Relaxed point defects in ScCoGa4 (Cmcm)

Each is one defect in a periodic cell, named by the atoms that it adds and removes. Nearby atoms may have rearranged, and its site needn't be the most stable one. Unless it was free, the lattice is the bulk crystal's, which may come from another functional.

One Sc vacancy (Co8Ga32Sc7), relaxed in r2SCAN:
47
Lattice="-5.9724 -7.4147 0 -1.9908 7.4147 6.3709 -3.9816 14.8293 0" pbc="T T T"
Ga -5.972 -7.397 0.001
Ga -7.941 -0.027 0.038
Ga -3.997 -0.015 0.022
Ga -5.972 -4.587 0.338
Ga -7.963 2.703 0.314
Ga -4.013 2.725 0.29
Ga -5.951 10.136 0.289
Ga -5.969 0.965 1.593
Ga -1.99 0.969 1.593
Co -5.982 3.321 1.593
Co -2.062 3.263 1.593
Sc -7.961 5.535 1.593
Sc -3.973 5.536 1.593
Ga -7.968 8.391 1.593
Ga -3.985 8.403 1.593
Co -7.902 10.689 1.593
Co -3.973 10.723 1.593
Sc -5.984 12.935 1.593
Ga -9.954 10.243 2.848
Ga -7.963 2.703 2.871
Ga -4.013 2.725 2.895
Ga -5.951 10.136 2.896
Ga -7.941 -0.027 3.148
Ga -3.997 -0.015 3.164
Ga -9.954 7.432 3.184
Ga -5.971 7.414 3.189
Ga -1.904 4.729 3.419
Ga -8.049 12.144 3.424
Ga -5.96 4.68 3.511
Ga -3.989 12.105 3.507
Co -7.962 4.09 4.735
Ga -9.958 13.82 4.745
Sc -5.95 16.716 4.741
Sc -5.997 1.855 4.801
Co -3.981 4.111 4.781
Ga -7.967 6.406 4.811
Ga -3.975 6.424 4.78
Sc -7.988 9.27 4.756
Sc -3.959 9.301 4.815
Co -9.953 11.505 4.822
Co -5.972 11.526 4.775
Ga -5.966 13.839 4.776
Ga -7.951 12.095 6.045
Ga -5.98 19.52 6.049
Ga -6.058 4.729 6.132
Ga -3.895 12.144 6.137
Ga -7.962 14.829 6.367

One Co vacancy (Co7Ga32Sc8), relaxed in r2SCAN:
47
Lattice="-5.9724 -7.4147 0 -1.9908 7.4147 6.3709 -3.9816 14.8293 0" pbc="T T T"
Ga -7.887 -0.036 0.038
Ga -4.008 -0.032 0.035
Ga -5.962 7.372 0.039
Ga -5.987 -4.68 0.297
Ga -7.924 2.647 0.322
Ga -4 2.648 0.318
Ga -5.951 10.163 0.3
Sc -5.929 -1.867 1.593
Ga -1.963 0.969 1.593
Ga -5.952 1.217 1.593
Co -2.032 3.275 1.593
Sc -8.018 5.565 1.593
Sc -3.886 5.556 1.593
Ga -7.962 8.413 1.593
Ga -3.982 8.382 1.593
Co -7.966 10.723 1.593
Co -3.924 10.685 1.593
Sc -5.991 12.957 1.593
Ga -7.924 2.647 2.863
Ga -4 2.648 2.867
Ga -9.968 10.149 2.888
Ga -5.951 10.163 2.886
Ga -7.887 -0.036 3.147
Ga -5.962 7.372 3.147
Ga -4.008 -0.032 3.151
Ga -3.985 14.795 3.19
Ga -5.958 4.556 3.342
Ga -1.93 4.616 3.509
Ga -4.006 12.049 3.502
Ga -7.952 12.054 3.539
Co -7.915 4.057 4.699
Co -3.999 4.075 4.7
Sc -7.955 9.206 4.711
Sc -5.964 1.791 4.846
Ga -7.939 6.364 4.784
Ga -3.977 6.38 4.76
Sc -3.976 9.203 4.765
Ga -9.93 13.778 4.772
Ga -5.968 13.795 4.797
Sc -5.966 16.618 4.792
Co -9.905 11.472 4.858
Co -5.99 11.49 4.856
Ga -5.961 4.639 6.017
Ga -3.92 12.03 6.048
Ga -5.997 19.463 6.055
Ga -7.949 11.971 6.214
Ga -5.976 22.21 6.367

One Ga vacancy (Co8Ga31Sc8, net moment 1 μB), relaxed in r2SCAN:
47
Lattice="-5.9724 -7.4147 0 -1.9908 7.4147 6.3709 -3.9816 14.8293 0" pbc="T T T"
Ga -5.932 7.392 0.004
Ga -7.7 -0.03 0.188
Ga -4.163 -0.023 0.159
Ga -5.987 -4.684 0.297
Ga -4.1 2.601 0.349
Ga -5.933 10.176 0.298
Ga -7.805 2.597 0.352
Sc -5.906 -1.94 1.593
Ga -1.985 0.963 1.593
Co -5.947 1.142 1.593
Co -2.057 3.263 1.593
Sc -8.026 5.565 1.593
Sc -3.88 5.562 1.593
Ga -7.956 8.407 1.593
Ga -3.936 8.381 1.593
Co -7.953 10.719 1.593
Co -3.879 10.685 1.593
Sc -5.993 12.956 1.593
Ga -7.805 2.597 2.833
Ga -4.1 2.601 2.836
Ga -9.969 10.146 2.888
Ga -5.933 10.176 2.887
Ga -7.7 -0.03 2.997
Ga -4.163 -0.023 3.026
Ga -5.932 7.392 3.181
Ga -3.994 14.803 3.217
Ga -5.957 4.552 3.335
Ga -1.929 4.636 3.497
Ga -3.997 12.036 3.501
Ga -7.936 12.059 3.551
Co -7.916 4.032 4.681
Co -3.986 4.077 4.672
Ga -7.937 6.345 4.738
Sc -7.943 9.197 4.697
Ga -3.961 6.4 4.754
Sc -3.97 9.229 4.772
Ga -9.928 13.76 4.818
Ga -5.952 13.815 4.802
Sc -5.961 16.644 4.784
Sc -5.952 1.782 4.859
Co -9.907 11.447 4.875
Co -5.977 11.491 4.884
Ga -5.946 4.644 6.005
Ga -3.919 12.05 6.059
Ga -5.988 19.451 6.055
Ga -7.948 11.967 6.221
Ga -2.003 7.388 6.339
